Relaxed point defects in Ni2Si3 (P63/mmc)

Each is one defect in a periodic cell, named by the atoms that it adds and removes. Nearby atoms may have rearranged, and its site needn't be the most stable one. Unless it was free, the lattice is the bulk crystal's, which may come from another functional.

Pb in place of one Ni atom (Ni27PbSi42), relaxed in r2SCAN:
70
Lattice="7.3129 6.3331 0 1.8282 -9.4997 0 0 0 -11.0774" pbc="T T T"
Si 1.841 -4.956 -10.468
Si 7.028 -2.261 -10.468
Si 2.101 0.884 -10.468
Si 5.495 -5.289 -10.374
Si 5.489 1.07 -10.374
Si 7.298 4.218 -10.374
Si 3.656 -2.111 -10.349
Pb 1.828 -7.389 -9.573
Ni 3.706 -4.218 -9.471
Ni 7.319 -4.247 -9.473
Ni 1.807 -1.1 -9.471
Ni 5.456 -1.015 -9.471
Ni 3.675 2.129 -9.473
Ni 7.288 2.118 -9.473
Si 1.844 -3.181 -8.276
Si 5.489 -3.145 -8.276
Si 3.636 -0.007 -8.276
Si 5.485 3.167 -8.265
Si 3.847 -6.233 -8.005
Si 7.131 0.115 -8.005
Si 7.305 6.118 -8.005
Ni 1.828 -7.389 -7.104
Ni 3.657 -4.181 -7.083
Ni 7.254 -4.244 -7.084
Ni 1.864 -1.077 -7.083
Ni 5.449 -1.076 -7.083
Ni 3.705 2.071 -7.084
Ni 7.323 2.173 -7.084
Si 1.828 -5.262 -6.26
Si 7.299 -2.119 -6.26
Si 1.841 1.048 -6.26
Si 5.472 -5.295 -6.223
Si 3.656 -2.111 -6.21
Si 5.506 1.053 -6.223
Si 7.304 4.242 -6.223
Si 1.828 -7.389 -4.824
Si 3.658 -4.21 -4.793
Si 7.299 -4.223 -4.793
Si 1.838 -1.063 -4.793
Si 5.474 -1.06 -4.793
Si 3.664 2.1 -4.793
Si 7.319 2.124 -4.793
Ni 1.829 -5.281 -3.979
Ni 5.48 -5.286 -3.959
Ni 7.315 -2.108 -3.979
Ni 1.825 1.056 -3.979
Ni 5.494 1.056 -3.959
Ni 7.308 4.23 -3.959
Ni 3.656 -2.111 -3.935
Si 3.689 -6.319 -2.826
Si 5.465 -3.181 -2.838
Si 1.826 -3.142 -2.838
Si 3.679 -0.01 -2.838
Si 7.284 0.021 -2.826
Si 5.485 3.167 -2.827
Si 7.309 6.298 -2.826
Ni 5.492 -5.291 -1.599
Ni 1.84 -5.207 -1.622
Ni 3.656 -2.111 -1.577
Ni 7.246 -2.136 -1.622
Ni 1.884 1.01 -1.622
Ni 5.492 1.068 -1.599
Ni 7.298 4.223 -1.599
Si 1.828 -7.389 -1.243
Si 7.315 -4.264 -0.736
Si 3.721 -4.205 -0.735
Si 1.811 -1.12 -0.735
Si 5.437 -1.009 -0.735
Si 3.691 2.133 -0.736
Si 7.276 2.13 -0.736

Pb in place of one Si atom (Ni28PbSi41), relaxed in r2SCAN:
70
Lattice="7.3129 6.3331 0 1.8282 -9.4997 0 0 0 -11.0774" pbc="T T T"
Si 5.436 -5.319 -10.395
Si 1.82 -5.209 -10.394
Si 3.723 -2.132 -10.394
Si 7.305 -2.097 -10.403
Si 1.848 1.061 -10.403
Si 5.488 1.057 -10.366
Si 7.312 4.208 -10.403
Ni 1.837 -7.259 -9.54
Ni 7.203 -4.28 -9.54
Ni 3.66 -4.22 -9.494
Ni 1.94 -1.122 -9.54
Ni 5.512 -1.048 -9.489
Ni 3.653 2.09 -9.489
Ni 7.3 2.131 -9.489
Si 3.673 -6.317 -8.306
Si 1.837 -3.183 -8.307
Si 5.469 -3.16 -8.307
Pb 0.003 0.002 -8.307
Si 3.683 -0.019 -8.306
Si 7.323 0.032 -8.306
Si 5.459 3.159 -8.306
Ni 1.837 -7.259 -7.073
Ni 7.203 -4.28 -7.073
Ni 3.66 -4.22 -7.12
Ni 1.94 -1.122 -7.073
Ni 5.512 -1.048 -7.124
Ni 3.653 2.09 -7.124
Ni 7.3 2.131 -7.124
Si 5.436 -5.319 -6.219
Si 1.82 -5.209 -6.219
Si 3.724 -2.132 -6.219
Si 7.305 -2.097 -6.211
Si 1.848 1.061 -6.211
Si 5.488 1.058 -6.248
Si 7.312 4.209 -6.211
Si 1.836 -7.363 -4.801
Si 3.66 -4.22 -4.806
Si 7.294 -4.229 -4.801
Si 1.851 -1.069 -4.801
Si 5.504 -1.043 -4.813
Si 3.661 2.095 -4.813
Si 7.3 2.121 -4.813
Ni 1.821 -5.25 -3.942
Ni 5.471 -5.298 -3.942
Ni 3.687 -2.112 -3.942
Ni 7.326 -2.11 -3.942
Ni 1.826 1.05 -3.942
Ni 5.488 1.058 -3.949
Ni 7.313 4.233 -3.942
Si 3.636 -6.335 -2.768
Si 5.504 -3.183 -2.768
Si 1.84 -3.142 -2.768
Si 0.004 0.002 -2.768
Si 3.662 0 -2.768
Si 7.317 0.004 -2.768
Si 5.486 3.168 -2.768
Ni 1.821 -5.25 -1.594
Ni 5.472 -5.297 -1.594
Ni 3.687 -2.112 -1.594
Ni 7.326 -2.11 -1.594
Ni 1.826 1.05 -1.594
Ni 5.488 1.058 -1.587
Ni 7.312 4.233 -1.594
Si 1.836 -7.363 -0.735
Si 3.66 -4.22 -0.73
Si 7.294 -4.229 -0.735
Si 1.85 -1.069 -0.735
Si 5.504 -1.043 -0.724
Si 3.661 2.095 -0.724
Si 7.3 2.121 -0.724
